Relaxed surfaces of GaRh2Fe3 (P4/mmm)

Miller indices refer to the conventional cell with roughly a = 3.0 Å, c = 8.9 Å. A slab's termination, or an adsorbate's site, needn't be the most stable one. Unless it was free, the lattice is the bulk crystal's, which may come from another functional.

A (001) slab (6 Fe, 2 Ga and 4 Rh atoms, net moment 20 μB), relaxed in r2SCAN:
12
Lattice="4.1595 0 0 0 4.1595 0 0 0 23.2535" pbc="T T F"
Ga 0 0 7.418
Rh 2.08 0 8.768
Rh 0 2.08 8.768
Fe 2.08 2.08 10.19
Fe 0 0 10.251
Fe 2.08 0 11.627
Fe 0 2.08 11.627
Fe 2.08 2.08 13.003
Fe 0 0 13.063
Rh 2.08 0 14.486
Rh 0 2.08 14.486
Ga 2.08 2.08 15.836

A (001) slab with O added as an adsorbate (24 Fe, 8 Ga, 1 O and 16 Rh atoms, net moment 80.6 μB), relaxed in r2SCAN with the first 28 atoms held:
49
Lattice="8.3191 0 0 0 8.3191 0 0 0 23.2535" pbc="T T F"
Ga 0 0 6.168
Ga 4.16 0 6.168
Ga 0 4.16 6.168
Ga 4.16 4.16 6.168
Rh 2.08 0 7.518
Rh 6.239 0 7.518
Rh 0 2.08 7.518
Rh 4.16 2.08 7.518
Rh 2.08 4.16 7.518
Rh 6.239 4.16 7.518
Rh 0 6.239 7.518
Rh 4.16 6.239 7.518
Fe 2.08 2.08 8.94
Fe 6.239 2.08 8.94
Fe 2.08 6.239 8.94
Fe 6.239 6.239 8.94
Fe 0 0 9.001
Fe 4.16 0 9.001
Fe 0 4.16 9.001
Fe 4.16 4.16 9.001
Fe 2.08 0 10.377
Fe 6.239 0 10.377
Fe 0 2.08 10.377
Fe 4.16 2.08 10.377
Fe 2.08 4.16 10.377
Fe 6.239 4.16 10.377
Fe 0 6.239 10.377
Fe 4.16 6.239 10.377
Fe 6.236 6.236 11.742
Fe 2.081 2.081 11.759
Fe 6.281 2.082 11.768
Fe 8.317 4.125 11.825
Fe 4.166 4.166 11.811
Fe 2.082 6.281 11.768
Fe 4.125 8.317 11.825
Fe 8.312 8.312 11.802
Rh 4.167 2.08 13.215
Rh 2.08 4.167 13.215
Rh 6.249 4.169 13.247
Rh 4.169 6.249 13.247
Rh 8.301 6.228 13.227
Rh 6.228 8.301 13.227
Rh 2.019 0.036 13.315
Rh 0.036 2.019 13.315
Ga 6.192 2.069 14.585
Ga 2.069 6.192 14.585
Ga 6.244 6.244 14.618
Ga 2.365 2.365 14.829
O 1.081 1.081 14.941

A (001) slab with O added as an adsorbate (24 Fe, 8 Ga, 1 O and 16 Rh atoms, net moment 81.4 μB), relaxed in r2SCAN with the first 28 atoms held:
49
Lattice="8.3191 0 0 0 8.3191 0 0 0 23.2535" pbc="T T F"
Ga 0 0 6.168
Ga 4.16 0 6.168
Ga 0 4.16 6.168
Ga 4.16 4.16 6.168
Rh 2.08 0 7.518
Rh 6.239 0 7.518
Rh 0 2.08 7.518
Rh 4.16 2.08 7.518
Rh 2.08 4.16 7.518
Rh 6.239 4.16 7.518
Rh 0 6.239 7.518
Rh 4.16 6.239 7.518
Fe 2.08 2.08 8.94
Fe 6.239 2.08 8.94
Fe 2.08 6.239 8.94
Fe 6.239 6.239 8.94
Fe 0 0 9.001
Fe 4.16 0 9.001
Fe 0 4.16 9.001
Fe 4.16 4.16 9.001
Fe 2.08 0 10.377
Fe 6.239 0 10.377
Fe 0 2.08 10.377
Fe 4.16 2.08 10.377
Fe 2.08 4.16 10.377
Fe 6.239 4.16 10.377
Fe 0 6.239 10.377
Fe 4.16 6.239 10.377
Fe 6.238 6.239 11.75
Fe 4.161 0.002 11.823
Fe 8.307 0.025 11.815
Fe 2.065 2.08 11.767
Fe 6.261 2.08 11.777
Fe 8.307 4.134 11.815
Fe 4.161 4.158 11.823
Fe 2.087 6.239 11.764
Rh 4.136 2.08 13.245
Rh 2.075 4.161 13.229
Rh 0.007 6.239 13.218
Rh 2.075 8.318 13.229
Rh 0.024 2.08 13.303
Rh 6.24 4.175 13.255
Rh 4.168 6.239 13.266
Rh 6.24 8.303 13.255
Ga 6.169 2.08 14.607
Ga 2.065 6.239 14.606
Ga 6.274 6.239 14.624
Ga 2.292 2.08 14.79
O 0.563 2.08 15.265

A (001) slab with O added as an adsorbate (24 Fe, 8 Ga, 1 O and 16 Rh atoms, net moment 81.9 μB), relaxed in r2SCAN with the first 28 atoms held:
49
Lattice="8.3191 0 0 0 8.3191 0 0 0 23.2535" pbc="T T F"
Ga 0 0 6.168
Ga 4.16 0 6.168
Ga 0 4.16 6.168
Ga 4.16 4.16 6.168
Rh 2.08 0 7.518
Rh 6.239 0 7.518
Rh 0 2.08 7.518
Rh 4.16 2.08 7.518
Rh 2.08 4.16 7.518
Rh 6.239 4.16 7.518
Rh 0 6.239 7.518
Rh 4.16 6.239 7.518
Fe 2.08 2.08 8.94
Fe 6.239 2.08 8.94
Fe 2.08 6.239 8.94
Fe 6.239 6.239 8.94
Fe 0 0 9.001
Fe 4.16 0 9.001
Fe 0 4.16 9.001
Fe 4.16 4.16 9.001
Fe 2.08 0 10.377
Fe 6.239 0 10.377
Fe 0 2.08 10.377
Fe 4.16 2.08 10.377
Fe 2.08 4.16 10.377
Fe 6.239 4.16 10.377
Fe 0 6.239 10.377
Fe 4.16 6.239 10.377
Fe 4.16 0.022 11.847
Fe 2.13 2.08 11.782
Fe 6.189 2.08 11.782
Fe 4.16 4.137 11.847
Fe 0 4.169 11.795
Fe 2.084 6.239 11.767
Fe 6.235 6.239 11.767
Fe 0 8.309 11.795
Rh 0 2.08 13.106
Rh 0 6.239 13.234
Rh 2.083 0.014 13.254
Rh 6.236 0.014 13.254
Rh 2.083 4.145 13.254
Rh 6.236 4.145 13.254
Rh 4.16 6.239 13.264
Rh 4.16 2.08 13.355
Ga 2.065 6.239 14.604
Ga 6.254 6.239 14.604
Ga 1.862 2.08 14.8
Ga 6.457 2.08 14.8
O 0 2.08 15.289

A (001) slab (24 Fe, 8 Ga and 16 Rh atoms, net moment 81.5 μB), relaxed in r2SCAN with the first 28 atoms held:
48
Lattice="8.3191 0 0 0 8.3191 0 0 0 23.2535" pbc="T T F"
Ga 0 0 6.168
Ga 4.16 0 6.168
Ga 0 4.16 6.168
Ga 4.16 4.16 6.168
Rh 2.08 0 7.518
Rh 6.239 0 7.518
Rh 0 2.08 7.518
Rh 4.16 2.08 7.518
Rh 2.08 4.16 7.518
Rh 6.239 4.16 7.518
Rh 0 6.239 7.518
Rh 4.16 6.239 7.518
Fe 2.08 2.08 8.94
Fe 6.239 2.08 8.94
Fe 2.08 6.239 8.94
Fe 6.239 6.239 8.94
Fe 0 0 9.001
Fe 4.16 0 9.001
Fe 0 4.16 9.001
Fe 4.16 4.16 9.001
Fe 2.08 0 10.377
Fe 6.239 0 10.377
Fe 0 2.08 10.377
Fe 4.16 2.08 10.377
Fe 2.08 4.16 10.377
Fe 6.239 4.16 10.377
Fe 0 6.239 10.377
Fe 4.16 6.239 10.377
Fe 0 0 11.816
Fe 4.16 0 11.816
Fe 2.08 2.08 11.759
Fe 6.239 2.08 11.759
Fe 0 4.159 11.816
Fe 4.16 4.159 11.816
Fe 2.08 6.239 11.759
Fe 6.239 6.239 11.759
Rh 2.08 0 13.244
Rh 6.239 0 13.244
Rh 0 2.08 13.244
Rh 4.16 2.08 13.243
Rh 2.08 4.159 13.244
Rh 6.239 4.159 13.244
Rh 0 6.239 13.244
Rh 4.16 6.239 13.243
Ga 2.08 2.08 14.606
Ga 6.239 2.08 14.606
Ga 2.08 6.239 14.606
Ga 6.239 6.239 14.606
